Relaxed crystal structures

Bi3InO6 (Cmc21), relaxed in r2SCAN:
{"group": "Cmc2_1", "cell": {"a": 9.583, "b": 11.79, "c": 5.661}, "sites": [["Bi", "4a", 0, 0.0962, 0], ["Bi", "8b", 0.2053, 0.3712, -0.0276], ["In", "4a", 0, 0.3658, 0.4855], ["O", "4a", 0, 0.2795, 0.1645], ["O", "4a", 0, 0.4705, 0.8089], ["O", "8b", 0.171, 0.2816, 0.6433], ["O", "8b", 0.144, 0.0271, 0.2552]]}

GaSb3O6 (Cmc21), relaxed in r2SCAN:
{"group": "Cmc2_1", "cell": {"a": 9.509, "b": 13.505, "c": 5}, "sites": [["Sb", "4a", 0, 0.1127, 0], ["Sb", "8b", 0.1875, 0.3658, -0.0611], ["Ga", "4a", 0, 0.2872, 0.5017], ["O", "4a", 0, 0.2531, 0.1494], ["O", "4a", 0, 0.4059, 0.6927], ["O", "8b", 0.1692, 0.2527, 0.6682], ["O", "8b", 0.1511, 0.0752, 0.2473]]}

AlSb3O6 (Cmc21), relaxed in r2SCAN:
{"group": "Cmc2_1", "cell": {"a": 9.455, "b": 13.577, "c": 4.92}, "sites": [["Sb", "4a", 0, 0.1152, 0], ["Sb", "8b", 0.1878, 0.3657, -0.0592], ["Al", "4a", 0, 0.2874, 0.5133], ["O", "4a", 0, 0.2506, 0.1732], ["O", "4a", 0, 0.4032, 0.6854], ["O", "8b", 0.1634, 0.2527, 0.6687], ["O", "8b", 0.1544, 0.0739, 0.2419]]}
